Relaxed structures from a DFT study of an adatom of Te on free-standing monolayer GaTe

They can include metastable forms and reference structures, such as a clean host or a free molecule. Learned potentials proposed many of the starting structures, and made any amorphous part.

A slab (Ga72Te73, charge +2), relaxed in r2SCAN+rVV10:
145
Lattice="24.3866 0 0 -12.1933 21.1194 0 0 0 21" pbc="T T F"
Te 10.064 19.889 7.064
Te 8.173 2.347 7.211
Te 12.218 2.347 7.243
Te 0.018 2.389 7.186
Te 4.123 2.38 7.166
Te 2.039 5.906 7.228
Te 6.12 5.903 7.212
Te 10.183 5.878 7.234
Te 8.142 9.406 7.243
Te 6.09 12.901 7.249
Te 4.044 16.413 7.243
Te 8.102 16.396 7.224
Te -10.114 19.938 7.187
Te -6.058 19.931 7.224
Te 2.026 19.941 7.249
Te 6.058 19.936 7.225
Te 16.267 2.35 7.253
Te 20.328 2.362 7.315
Te 14.24 5.874 7.265
Te 18.292 5.876 7.288
Te -4.065 9.385 7.299
Te -0.01 9.391 7.278
Te 4.065 9.399 7.252
Te 12.208 9.393 7.264
Te 16.266 9.39 7.293
Te -6.096 12.904 7.298
Te -2.042 12.899 7.291
Te 2.021 12.901 7.264
Te 10.169 12.911 7.252
Te 14.235 12.901 7.286
Te -4.065 16.414 7.276
Te -0.009 16.417 7.263
Te 12.21 16.423 7.313
Te -2.019 19.938 7.25
Te -2.038 5.865 7.357
Te -8.132 16.42 7.353
Ga 12.113 21.072 8.204
Ga 4.118 0.038 8.405
Ga 2.092 3.545 8.407
Ga 6.165 3.558 8.448
Ga 8.159 0.014 8.496
Ga 12.2 0.005 8.514
Ga 16.238 0.003 8.512
Ga -1.985 3.49 8.515
Ga 10.194 3.534 8.494
Ga 14.234 3.527 8.521
Ga 18.258 3.537 8.544
Ga 12.204 7.045 8.521
Ga 0.025 7.062 8.54
Ga 4.093 7.057 8.498
Ga 8.159 7.059 8.494
Ga 2.035 10.563 8.531
Ga 6.106 10.561 8.515
Ga 10.173 10.561 8.52
Ga 14.228 10.551 8.55
Ga 12.193 14.042 8.542
Ga -0.001 14.077 8.538
Ga 4.058 14.072 8.517
Ga 8.122 14.059 8.512
Ga -6.065 17.608 8.537
Ga -2.027 17.599 8.528
Ga 2.024 17.596 8.517
Ga 6.074 17.585 8.49
Ga 10.115 17.596 8.452
Ga -10.162 17.652 8.514
Ga 8.104 21.079 8.452
Ga 16.251 7.044 8.551
Ga 20.291 7.058 8.576
Ga -2.035 10.561 8.561
Ga 18.288 10.557 8.566
Ga 16.259 14.042 8.574
Ga -4.064 14.075 8.56
Ga 11.96 20.985 10.597
Ga 4.253 0.13 10.831
Ga 2.237 3.615 10.834
Ga 8.17 0.019 10.926
Ga 12.201 0.006 10.941
Ga 16.234 0.002 10.939
Ga 10.197 3.536 10.921
Ga 14.221 3.526 10.949
Ga 6.201 3.579 10.874
Ga 12.2 7.042 10.948
Ga 4.102 7.063 10.928
Ga 8.162 7.061 10.921
Ga 6.106 10.561 10.942
Ga 10.165 10.551 10.948
Ga 4.058 14.072 10.944
Ga 8.119 14.056 10.938
Ga 2.023 17.596 10.944
Ga 6.069 17.582 10.917
Ga 10.104 17.573 10.881
Ga 8.079 21.082 10.882
Ga 18.221 3.541 10.969
Ga 22.154 3.606 10.973
Ga 16.243 7.044 10.979
Ga 0.018 7.053 10.964
Ga 20.274 7.069 11.002
Ga 14.222 10.544 10.978
Ga -2.033 10.56 10.989
Ga 2.037 10.561 10.958
Ga 18.286 10.556 10.995
Ga 12.178 14.008 10.967
Ga 16.26 14.022 11
Ga -4.064 14.077 10.987
Ga 0.001 14.079 10.964
Ga 14.2 17.381 10.972
Ga -6.076 17.607 10.961
Ga -2.027 17.601 10.956
Te 0.089 2.254 11.861
Te -10.194 20.067 11.855
Te 12.197 2.349 12.207
Te 16.233 2.333 12.233
Te 20.264 2.297 12.204
Te 4.164 2.403 12.154
Te 8.16 2.364 12.181
Te -2.032 5.884 12.244
Te 2.062 5.858 12.203
Te 6.129 5.882 12.182
Te 10.167 5.869 12.2
Te 14.216 5.862 12.227
Te 0.011 9.38 12.241
Te 4.075 9.385 12.211
Te 8.134 9.387 12.207
Te 12.186 9.38 12.226
Te -2.026 12.909 12.244
Te 2.034 12.903 12.223
Te 6.091 12.903 12.21
Te 10.139 12.89 12.231
Te -8.112 16.416 12.242
Te -4.064 16.438 12.238
Te -0.002 16.428 12.222
Te 4.058 16.421 12.204
Te 8.111 16.421 12.183
Te 12.122 16.399 12.204
Te 2.028 19.941 12.21
Te 6.085 19.932 12.183
Te 10.134 19.929 12.153
Te -6.087 19.975 12.201
Te -2.027 19.953 12.209
Te 18.271 5.861 12.261
Te -4.064 9.396 12.272
Te 16.253 9.383 12.251
Te -6.087 12.9 12.27
Te 14.213 12.892 12.259
Te 1.091 0.624 13.936

A slab (Ga72Te73), relaxed in r2SCAN+rVV10:
145
Lattice="24.3866 0 0 -12.1933 21.1194 0 0 0 21" pbc="T T F"
Te 4.067 2.371 6.849
Te -6.075 19.938 6.85
Te 8.128 2.347 6.895
Te 12.195 2.349 6.887
Te 16.258 2.348 6.887
Te 20.325 2.347 6.896
Te 0 2.371 6.85
Te -2.034 5.871 6.888
Te 2.033 5.865 6.899
Te 6.1 5.871 6.888
Te 10.162 5.869 6.887
Te 14.226 5.868 6.889
Te 18.291 5.869 6.887
Te -4.063 9.389 6.889
Te 0.001 9.388 6.889
Te 4.065 9.389 6.889
Te 8.129 9.389 6.889
Te 12.194 9.388 6.887
Te 16.259 9.388 6.887
Te -6.094 12.904 6.888
Te -2.031 12.908 6.889
Te 2.033 12.908 6.891
Te 6.097 12.908 6.889
Te 10.161 12.904 6.888
Te 14.227 12.91 6.895
Te -8.11 16.415 6.852
Te -4.067 16.43 6.899
Te 0.001 16.427 6.889
Te 4.065 16.427 6.889
Te 8.133 16.43 6.899
Te 12.177 16.415 6.851
Te -10.159 19.946 6.947
Te -2.027 19.948 6.888
Te 2.033 19.947 6.889
Te 6.094 19.949 6.889
Te 10.142 19.938 6.85
Ga 4.116 0.031 8.104
Ga 12.197 0.003 8.148
Ga 16.257 0.003 8.149
Ga 24.339 0.03 8.103
Ga -2.025 3.525 8.147
Ga 2.034 3.509 8.145
Ga 6.092 3.524 8.146
Ga 10.164 3.523 8.148
Ga 14.226 3.522 8.148
Ga 18.289 3.523 8.148
Ga -4.066 7.043 8.149
Ga -0.002 7.043 8.149
Ga 4.069 7.043 8.15
Ga 8.132 7.043 8.149
Ga 12.194 7.041 8.148
Ga 16.259 7.042 8.148
Ga -6.096 10.559 8.148
Ga -2.031 10.562 8.149
Ga 2.033 10.561 8.15
Ga 6.097 10.562 8.149
Ga 10.162 10.559 8.149
Ga 14.226 10.559 8.148
Ga -8.122 14.084 8.147
Ga -4.064 14.078 8.149
Ga 0.001 14.081 8.15
Ga 4.065 14.081 8.15
Ga 8.13 14.078 8.149
Ga 12.189 14.085 8.147
Ga 14.226 17.543 8.108
Ga -6.107 17.607 8.145
Ga -2.028 17.603 8.149
Ga 2.033 17.601 8.149
Ga 6.095 17.603 8.15
Ga 10.173 17.607 8.144
Ga -4.063 21.114 8.146
Ga 8.13 21.114 8.147
Ga 4.206 0.083 10.527
Ga 24.247 0.083 10.525
Ga 14.226 17.44 10.531
Ga 12.195 0.003 10.574
Ga 16.257 0.003 10.574
Ga -2.018 3.52 10.576
Ga 2.033 3.502 10.577
Ga 6.083 3.52 10.576
Ga 10.162 3.522 10.573
Ga 14.226 3.522 10.574
Ga 18.291 3.522 10.573
Ga -4.065 7.042 10.574
Ga -0.002 7.041 10.575
Ga 4.068 7.041 10.575
Ga 8.131 7.042 10.574
Ga 12.194 7.042 10.574
Ga 16.259 7.042 10.574
Ga -6.096 10.56 10.574
Ga -2.031 10.562 10.576
Ga 2.033 10.561 10.576
Ga 6.098 10.562 10.576
Ga 10.162 10.56 10.574
Ga 14.226 10.562 10.573
Ga -8.123 14.094 10.577
Ga -4.065 14.08 10.575
Ga 0.001 14.081 10.576
Ga 4.066 14.082 10.576
Ga 8.132 14.08 10.575
Ga 12.189 14.094 10.576
Ga -6.113 17.612 10.577
Ga -2.031 17.603 10.575
Ga 2.033 17.601 10.576
Ga 6.097 17.603 10.575
Ga 10.179 17.612 10.576
Ga -4.072 21.11 10.576
Ga 8.138 21.11 10.577
Te -10.16 19.949 11.505
Te 8.125 2.346 11.822
Te 12.193 2.349 11.834
Te 16.259 2.349 11.834
Te 20.327 2.346 11.823
Te -2.034 5.868 11.832
Te 2.033 5.859 11.823
Te 6.1 5.868 11.832
Te 10.162 5.868 11.834
Te 14.226 5.868 11.832
Te 18.29 5.868 11.834
Te -4.064 9.388 11.834
Te 0.001 9.387 11.835
Te 4.065 9.387 11.835
Te 8.13 9.388 11.834
Te 12.195 9.388 11.834
Te 16.258 9.388 11.834
Te -6.097 12.906 11.832
Te -2.032 12.91 11.835
Te 2.033 12.908 11.835
Te 6.098 12.91 11.835
Te 10.163 12.906 11.833
Te 14.226 12.913 11.823
Te -4.072 16.433 11.824
Te 0 16.428 11.835
Te 4.066 16.428 11.835
Te 8.139 16.434 11.823
Te -2.031 19.95 11.832
Te 2.033 19.948 11.834
Te 6.096 19.95 11.832
Te 0.001 2.354 11.871
Te 4.064 2.354 11.872
Te -8.122 16.426 11.872
Te 12.188 16.426 11.872
Te -6.091 19.945 11.872
Te 10.158 19.945 11.871
Te -10.159 19.96 14.151

A slab (Ga72Te73, net moment 2 μB), relaxed in r2SCAN+rVV10:
145
Lattice="24.3866 0 0 -12.1933 21.1194 0 0 0 21" pbc="T T F"
Te 12.193 2.346 6.777
Te 16.258 2.346 6.776
Te 20.323 2.346 6.776
Te 0.003 2.354 6.774
Te 4.065 2.35 6.769
Te 8.127 2.353 6.775
Te -2.031 5.868 6.774
Te 2.034 5.868 6.779
Te 6.096 5.868 6.779
Te 10.161 5.868 6.775
Te 14.226 5.866 6.773
Te 18.291 5.866 6.773
Te -4.062 9.386 6.774
Te 0.002 9.388 6.778
Te 4.065 9.389 6.778
Te 8.129 9.388 6.778
Te 12.192 9.386 6.774
Te 16.258 9.386 6.772
Te -6.092 12.905 6.771
Te -2.032 12.908 6.78
Te 2.033 12.908 6.78
Te 6.097 12.908 6.781
Te 10.162 12.908 6.78
Te 14.222 12.905 6.771
Te -8.129 16.423 6.779
Te -4.069 16.429 6.793
Te -0.002 16.427 6.783
Te 4.065 16.427 6.781
Te 8.132 16.427 6.783
Te 12.2 16.429 6.793
Te -10.159 19.938 6.793
Te -6.098 19.939 6.794
Te -2.027 19.942 6.777
Te 2.033 19.946 6.779
Te 6.097 19.946 6.778
Te 10.157 19.942 6.776
Ga -0.004 0.004 8.024
Ga 4.065 0.011 8.035
Ga 8.134 0.004 8.025
Ga 12.195 0.001 8.038
Ga 16.258 0.001 8.037
Ga 20.321 0.001 8.037
Ga -2.032 3.523 8.035
Ga 2.036 3.521 8.038
Ga 6.094 3.522 8.038
Ga 10.162 3.523 8.036
Ga 14.226 3.521 8.034
Ga 18.29 3.521 8.034
Ga -4.064 7.041 8.033
Ga 0 7.041 8.036
Ga 4.065 7.043 8.038
Ga 8.13 7.041 8.036
Ga 12.194 7.041 8.033
Ga 16.258 7.04 8.032
Ga -6.096 10.559 8.031
Ga -2.032 10.56 8.036
Ga 2.033 10.561 8.039
Ga 6.097 10.561 8.039
Ga 10.162 10.56 8.036
Ga 14.226 10.559 8.031
Ga -4.065 14.076 8.042
Ga 0 14.08 8.041
Ga 4.065 14.08 8.04
Ga 8.13 14.079 8.041
Ga 12.195 14.077 8.042
Ga 16.258 14.07 8.032
Ga -2.032 17.599 8.045
Ga 2.032 17.6 8.04
Ga 6.098 17.6 8.04
Ga 10.162 17.599 8.044
Ga -10.151 17.592 8.058
Ga -6.106 17.591 8.056
Ga 4.065 0.031 10.459
Ga 8.158 0.02 10.455
Ga 12.197 0.002 10.464
Ga 16.258 0.001 10.463
Ga 20.319 0.002 10.463
Ga 24.358 0.02 10.453
Ga -2.033 3.525 10.461
Ga 2.041 3.519 10.465
Ga 6.089 3.52 10.466
Ga 10.163 3.525 10.462
Ga 14.227 3.522 10.46
Ga 18.29 3.522 10.46
Ga -4.065 7.042 10.459
Ga 0 7.04 10.462
Ga 4.065 7.042 10.464
Ga 8.13 7.041 10.463
Ga 12.195 7.042 10.46
Ga 16.258 7.041 10.458
Ga -6.096 10.56 10.458
Ga -2.032 10.559 10.463
Ga 2.033 10.561 10.465
Ga 6.097 10.561 10.465
Ga 10.162 10.559 10.463
Ga 14.226 10.56 10.458
Ga -8.128 14.089 10.456
Ga -4.066 14.075 10.469
Ga -0.001 14.08 10.467
Ga 4.065 14.08 10.466
Ga 8.131 14.079 10.467
Ga 12.196 14.075 10.469
Ga -10.143 17.567 10.488
Ga -6.113 17.567 10.486
Ga -2.034 17.601 10.47
Ga 2.032 17.6 10.466
Ga 6.098 17.6 10.466
Ga 10.164 17.601 10.47
Te 12.194 2.349 11.72
Te 16.258 2.349 11.72
Te 20.323 2.349 11.72
Te -0.001 2.355 11.723
Te 4.065 2.353 11.747
Te 8.131 2.355 11.723
Te -2.034 5.869 11.721
Te 2.032 5.867 11.721
Te 6.098 5.868 11.722
Te 10.164 5.87 11.721
Te 14.227 5.868 11.718
Te 18.29 5.868 11.718
Te -4.066 9.387 11.719
Te 0 9.386 11.722
Te 4.065 9.388 11.724
Te 8.13 9.386 11.722
Te 12.196 9.387 11.719
Te 16.258 9.386 11.716
Te -6.101 12.903 11.718
Te -2.031 12.903 11.725
Te 2.033 12.907 11.725
Te 6.097 12.907 11.725
Te 10.161 12.903 11.726
Te 14.231 12.903 11.718
Te -4.062 16.421 11.733
Te 0 16.427 11.727
Te 4.065 16.427 11.725
Te 8.13 16.427 11.726
Te 12.192 16.422 11.733
Te -10.156 19.947 11.71
Te -6.1 19.946 11.709
Te -2.027 19.949 11.728
Te 2.034 19.948 11.724
Te 6.096 19.948 11.724
Te 10.157 19.95 11.727
Te -8.128 16.402 11.769
Te -8.13 19.678 14.231

A slab (Ga72Te73, charge +1, net moment 1 μB), relaxed in r2SCAN+rVV10:
145
Lattice="24.3866 0 0 -12.1933 21.1194 0 0 0 21" pbc="T T F"
Te -0.003 2.377 6.921
Te 4.072 2.381 6.909
Te -8.103 16.401 6.909
Te 12.167 16.401 6.903
Te -6.064 19.939 6.914
Te 10.135 19.936 6.919
Te 8.135 2.35 6.963
Te 12.198 2.349 6.957
Te 16.258 2.349 6.959
Te 20.321 2.349 6.967
Te -2.035 5.872 6.959
Te 2.033 5.875 6.96
Te 6.104 5.875 6.956
Te 10.165 5.868 6.957
Te 14.228 5.866 6.959
Te 18.29 5.867 6.959
Te -4.062 9.385 6.958
Te 0.001 9.389 6.957
Te 4.065 9.39 6.957
Te 8.13 9.386 6.957
Te 12.195 9.383 6.956
Te 16.259 9.382 6.957
Te -6.092 12.895 6.963
Te -2.028 12.905 6.958
Te 2.033 12.907 6.957
Te 6.094 12.905 6.957
Te 10.158 12.896 6.955
Te 14.227 12.9 6.962
Te -4.058 16.424 6.967
Te 0.005 16.426 6.958
Te 4.063 16.426 6.956
Te 8.123 16.424 6.961
Te -10.154 19.94 7.005
Te -2.021 19.95 6.963
Te 2.035 19.947 6.957
Te 6.091 19.948 6.961
Ga 4.123 0.037 8.132
Ga 24.342 0.027 8.13
Ga 14.223 17.523 8.13
Ga 8.142 0.002 8.213
Ga 12.206 0.008 8.221
Ga 16.253 0.006 8.222
Ga 20.312 0 8.215
Ga -2.037 3.531 8.215
Ga 2.038 3.525 8.197
Ga 6.104 3.533 8.21
Ga 10.173 3.526 8.22
Ga 14.227 3.523 8.222
Ga 18.282 3.526 8.223
Ga -0.004 7.048 8.219
Ga 4.072 7.048 8.216
Ga 8.138 7.043 8.22
Ga 12.198 7.038 8.221
Ga 16.257 7.038 8.222
Ga 20.317 7.042 8.222
Ga 10.163 10.55 8.219
Ga 14.227 10.547 8.22
Ga 18.291 10.546 8.221
Ga -2.031 10.558 8.22
Ga 2.033 10.562 8.219
Ga 6.099 10.56 8.219
Ga -8.122 14.069 8.211
Ga -4.059 14.069 8.217
Ga 0.004 14.079 8.219
Ga 4.063 14.08 8.219
Ga 8.127 14.071 8.214
Ga 12.186 14.068 8.207
Ga -6.099 17.601 8.193
Ga -2.019 17.602 8.218
Ga 2.035 17.602 8.22
Ga 6.088 17.6 8.218
Ga 10.163 17.595 8.193
Ga 14.211 17.346 10.549
Ga 8.156 0.007 10.645
Ga 12.206 0.008 10.648
Ga 16.251 0.006 10.648
Ga 20.297 0.005 10.646
Ga 4.279 0.147 10.552
Ga 24.164 0.136 10.552
Ga -2.046 3.542 10.646
Ga 2.04 3.528 10.626
Ga 6.112 3.544 10.641
Ga 10.175 3.528 10.646
Ga 14.227 3.524 10.649
Ga 18.281 3.527 10.649
Ga -0.004 7.048 10.644
Ga 4.072 7.048 10.642
Ga 8.14 7.045 10.646
Ga 12.198 7.038 10.648
Ga 16.257 7.038 10.649
Ga 20.316 7.044 10.648
Ga 10.163 10.548 10.645
Ga 14.227 10.546 10.645
Ga 18.291 10.546 10.647
Ga -2.032 10.559 10.647
Ga 2.033 10.562 10.646
Ga 6.099 10.559 10.646
Ga -4.061 14.072 10.644
Ga 0.004 14.079 10.646
Ga 4.063 14.079 10.645
Ga 8.127 14.071 10.641
Ga 12.183 14.057 10.638
Ga 16.266 14.056 10.643
Ga -6.099 17.6 10.624
Ga -2.022 17.602 10.644
Ga 2.034 17.602 10.647
Ga 6.088 17.6 10.644
Ga 10.162 17.588 10.623
Te -10.146 19.935 11.408
Te 12.197 2.349 11.913
Te 16.258 2.348 11.913
Te 20.322 2.349 11.905
Te 0.004 2.367 11.92
Te 4.069 2.372 11.927
Te 8.132 2.352 11.901
Te -2.033 5.874 11.911
Te 2.034 5.863 11.895
Te 6.102 5.875 11.907
Te 10.165 5.869 11.912
Te 14.227 5.867 11.912
Te 18.29 5.868 11.913
Te -4.062 9.386 11.912
Te 0.002 9.388 11.91
Te 4.065 9.388 11.907
Te 8.13 9.387 11.909
Te 12.195 9.384 11.911
Te 16.258 9.384 11.912
Te -6.092 12.898 11.904
Te -2.03 12.908 11.907
Te 2.033 12.907 11.909
Te 6.097 12.908 11.906
Te 10.158 12.898 11.903
Te 14.224 12.903 11.899
Te -8.122 16.42 11.911
Te -4.073 16.432 11.888
Te 0.001 16.426 11.908
Te 4.065 16.425 11.91
Te 8.135 16.429 11.891
Te 12.177 16.412 11.923
Te -6.086 19.945 11.91
Te -2.021 19.948 11.906
Te 2.035 19.946 11.913
Te 6.09 19.945 11.909
Te 10.149 19.935 11.913
Te -10.184 19.967 14.097

A slab (Ga72Te73, charge +1, net moment 1 μB), relaxed in HSE06:
145
Lattice="24.5458 0 0 -12.2729 21.2573 0 0 0 21" pbc="T T F"
Te -0.004 2.387 6.892
Te 4.098 2.391 6.881
Te 8.187 2.365 6.916
Te 12.276 2.363 6.91
Te 16.363 2.363 6.911
Te 20.451 2.364 6.918
Te -2.049 5.91 6.913
Te 2.046 5.912 6.915
Te 6.141 5.912 6.91
Te 10.23 5.906 6.909
Te 14.319 5.904 6.91
Te 18.408 5.905 6.911
Te -4.09 9.447 6.911
Te 0 9.45 6.912
Te 8.181 9.448 6.909
Te 12.273 9.445 6.909
Te 16.364 9.444 6.91
Te 4.091 9.45 6.911
Te -6.132 12.982 6.911
Te -2.044 12.99 6.912
Te 2.045 12.991 6.912
Te 6.134 12.99 6.911
Te 10.223 12.982 6.91
Te 14.319 12.984 6.915
Te -8.162 16.511 6.882
Te -4.086 16.531 6.913
Te 0.002 16.533 6.912
Te 4.089 16.533 6.912
Te 8.176 16.53 6.914
Te 12.251 16.512 6.879
Te -6.108 20.07 6.885
Te -2.037 20.077 6.911
Te 2.047 20.076 6.911
Te 6.131 20.077 6.913
Te 10.203 20.067 6.892
Te -10.22 20.071 6.973
Ga 4.146 0.034 8.098
Ga 24.507 0.023 8.093
Ga 14.317 17.646 8.098
Ga -6.132 17.711 8.147
Ga 8.201 0.004 8.162
Ga 12.281 0.005 8.166
Ga 16.357 0.005 8.167
Ga 20.437 0.004 8.165
Ga 10.238 3.549 8.166
Ga 14.319 3.546 8.166
Ga 18.399 3.549 8.168
Ga 2.05 3.552 8.151
Ga 6.148 3.558 8.16
Ga 22.488 3.556 8.164
Ga -0.005 7.093 8.166
Ga 4.097 7.094 8.165
Ga 8.19 7.09 8.165
Ga 12.276 7.084 8.165
Ga 16.361 7.084 8.166
Ga 20.448 7.089 8.167
Ga -2.047 10.628 8.167
Ga 2.046 10.631 8.166
Ga 6.138 10.628 8.166
Ga 10.228 10.619 8.165
Ga 14.318 10.616 8.165
Ga 18.409 10.619 8.166
Ga -4.088 14.164 8.164
Ga 0.001 14.171 8.166
Ga 4.089 14.171 8.167
Ga 8.178 14.163 8.165
Ga 12.266 14.154 8.159
Ga 16.37 14.153 8.161
Ga -2.037 17.716 8.165
Ga 2.045 17.716 8.167
Ga 6.128 17.715 8.166
Ga 10.223 17.705 8.15
Ga 4.309 0.146 10.545
Ga 24.314 0.137 10.541
Ga 14.304 17.454 10.546
Ga 8.221 0.011 10.618
Ga 12.284 0.006 10.619
Ga 16.353 0.006 10.62
Ga 20.416 0.01 10.621
Ga 14.318 3.547 10.62
Ga 2.053 3.559 10.605
Ga 6.161 3.571 10.617
Ga 10.241 3.552 10.619
Ga 18.395 3.551 10.621
Ga 22.473 3.572 10.62
Ga -0.005 7.095 10.618
Ga 4.097 7.095 10.617
Ga 8.193 7.093 10.618
Ga 12.276 7.084 10.619
Ga 16.36 7.084 10.619
Ga 20.445 7.092 10.619
Ga -2.047 10.629 10.62
Ga 2.045 10.632 10.619
Ga 6.138 10.628 10.619
Ga 10.227 10.616 10.617
Ga 14.318 10.612 10.618
Ga 18.41 10.616 10.618
Ga 12.261 14.137 10.615
Ga 16.375 14.134 10.617
Ga -4.088 14.164 10.617
Ga 0.001 14.171 10.619
Ga 4.089 14.17 10.619
Ga 8.177 14.162 10.617
Ga -6.13 17.71 10.6
Ga -2.037 17.716 10.617
Ga 2.045 17.716 10.62
Ga 6.126 17.714 10.618
Ga 10.219 17.699 10.604
Te -10.211 20.065 11.437
Te -0.005 2.392 11.886
Te 4.1 2.396 11.896
Te 8.189 2.368 11.871
Te 12.276 2.364 11.877
Te 16.36 2.363 11.878
Te 20.448 2.367 11.876
Te -2.051 5.917 11.879
Te 2.046 5.906 11.867
Te 6.143 5.917 11.876
Te 10.231 5.907 11.876
Te 14.318 5.905 11.876
Te 18.407 5.907 11.877
Te -4.09 9.448 11.877
Te 4.09 9.45 11.875
Te 8.182 9.448 11.876
Te 12.272 9.444 11.876
Te 16.364 9.444 11.876
Te 0 9.45 11.876
Te -6.13 12.979 11.876
Te -2.045 12.992 11.875
Te 2.045 12.991 11.875
Te 6.135 12.991 11.875
Te 10.221 12.979 11.875
Te 14.317 12.982 11.87
Te -8.167 16.513 11.88
Te -4.096 16.537 11.864
Te -0.001 16.533 11.875
Te 4.089 16.532 11.876
Te 8.182 16.533 11.867
Te 12.25 16.508 11.894
Te -6.112 20.074 11.879
Te -2.032 20.076 11.877
Te 2.046 20.076 11.878
Te 6.123 20.075 11.879
Te 10.2 20.066 11.884
Te -10.321 20.142 14.121

A slab (Ga72Te73, charge +2), relaxed in HSE06:
145
Lattice="24.5458 0 0 -12.2729 21.2573 0 0 0 21" pbc="T T F"
Te -6.046 20.008 7.077
Te 16.337 2.349 7.244
Te 20.408 2.349 7.222
Te -0.063 2.383 7.174
Te 4.066 2.4 7.199
Te -2.073 5.927 7.221
Te 2.032 5.93 7.235
Te 18.383 5.903 7.238
Te -4.109 9.453 7.245
Te -4.073 16.493 7.229
Te 0.014 16.508 7.246
Te 10.185 20.05 7.236
Te -10.284 20.055 7.209
Te -2.014 20.055 7.227
Te 2.048 20.059 7.249
Te 8.174 2.366 7.297
Te 12.261 2.353 7.253
Te 6.138 5.892 7.34
Te 10.221 5.903 7.286
Te 14.3 5.899 7.263
Te -0.006 9.447 7.255
Te 4.095 9.437 7.281
Te 8.178 9.435 7.298
Te 12.26 9.439 7.29
Te 16.344 9.442 7.264
Te -6.151 12.982 7.257
Te -2.045 12.973 7.251
Te 2.052 12.971 7.266
Te 6.141 12.971 7.29
Te 10.223 12.977 7.301
Te 14.303 12.975 7.29
Te -8.206 16.518 7.307
Te 4.096 16.511 7.265
Te 8.179 16.511 7.282
Te 12.273 16.517 7.349
Te 6.12 20.056 7.255
Ga -8.11 21.204 8.196
Ga 24.481 0.033 8.415
Ga 1.971 3.56 8.416
Ga -6.102 17.694 8.45
Ga -4.068 21.215 8.446
Ga 20.418 0.001 8.499
Ga 6.098 3.508 8.499
Ga 10.254 3.546 8.532
Ga 14.308 3.538 8.512
Ga 18.371 3.545 8.492
Ga 22.428 3.568 8.452
Ga -0.034 7.093 8.498
Ga 4.066 7.091 8.533
Ga 12.275 7.079 8.54
Ga 16.347 7.078 8.515
Ga 20.419 7.093 8.492
Ga -2.06 10.617 8.51
Ga 2.037 10.618 8.526
Ga 14.311 10.607 8.542
Ga 18.393 10.615 8.514
Ga -4.089 14.139 8.506
Ga 16.359 14.125 8.537
Ga 0.002 14.151 8.512
Ga 4.088 14.156 8.532
Ga -10.23 17.742 8.516
Ga -2.029 17.688 8.485
Ga 2.05 17.698 8.511
Ga 6.126 17.701 8.526
Ga 10.195 17.708 8.536
Ga 0.017 21.247 8.504
Ga 4.079 21.25 8.509
Ga 8.205 7.091 8.565
Ga 6.134 10.618 8.553
Ga 10.225 10.613 8.557
Ga 12.266 14.126 8.568
Ga 8.175 14.154 8.554
Ga -7.947 21.118 10.613
Ga 24.34 0.132 10.866
Ga 18.367 3.547 10.945
Ga 1.818 3.624 10.868
Ga 22.387 3.592 10.905
Ga 20.415 7.095 10.946
Ga -6.088 17.673 10.906
Ga -2.023 17.685 10.938
Ga -4.04 21.214 10.902
Ga 20.405 0.008 10.955
Ga 14.321 3.537 10.967
Ga 6.377 3.636 10.976
Ga 10.296 3.551 10.985
Ga -0.046 7.1 10.954
Ga 4.07 7.085 10.983
Ga 8.225 7.104 11.018
Ga 12.285 7.079 10.995
Ga 16.352 7.076 10.968
Ga -2.062 10.618 10.964
Ga 2.034 10.617 10.979
Ga 6.132 10.617 11.006
Ga 10.228 10.611 11.012
Ga 14.316 10.6 10.997
Ga 18.4 10.605 10.968
Ga -4.087 14.137 10.959
Ga 12.265 14.103 11.021
Ga 16.375 14.089 10.989
Ga 0.001 14.151 10.965
Ga 4.086 14.158 10.985
Ga 8.175 14.156 11.007
Ga 14.341 17.45 10.997
Ga 2.05 17.699 10.965
Ga 6.125 17.704 10.979
Ga 10.201 17.708 10.986
Ga 0.021 21.246 10.957
Ga 4.078 21.252 10.963
Te 3.985 2.251 11.902
Te -10.195 20.203 11.884
Te 8.243 2.301 12.229
Te 12.295 2.337 12.242
Te -0.113 2.41 12.195
Te 16.354 2.352 12.223
Te 20.415 2.368 12.203
Te -2.085 5.911 12.203
Te 2.01 5.887 12.22
Te 14.321 5.888 12.239
Te 18.396 5.896 12.216
Te -4.102 9.436 12.223
Te -0.016 9.436 12.229
Te 16.365 9.428 12.24
Te -6.119 12.96 12.243
Te -2.046 12.976 12.224
Te 2.039 12.974 12.236
Te -8.11 16.489 12.236
Te -4.079 16.517 12.199
Te 0.001 16.516 12.217
Te 4.086 16.522 12.237
Te -6.112 20.052 12.164
Te -2.037 20.052 12.196
Te 2.045 20.059 12.225
Te 6.123 20.071 12.228
Te 10.209 20.091 12.223
Te 6.134 5.909 12.265
Te 10.242 5.888 12.269
Te 4.076 9.426 12.252
Te 8.177 9.445 12.281
Te 12.272 9.431 12.263
Te 6.125 12.979 12.259
Te 10.212 12.97 12.281
Te 14.326 12.963 12.272
Te 8.176 16.532 12.254
Te 12.248 16.508 12.27
Te 2.995 0.61 13.923
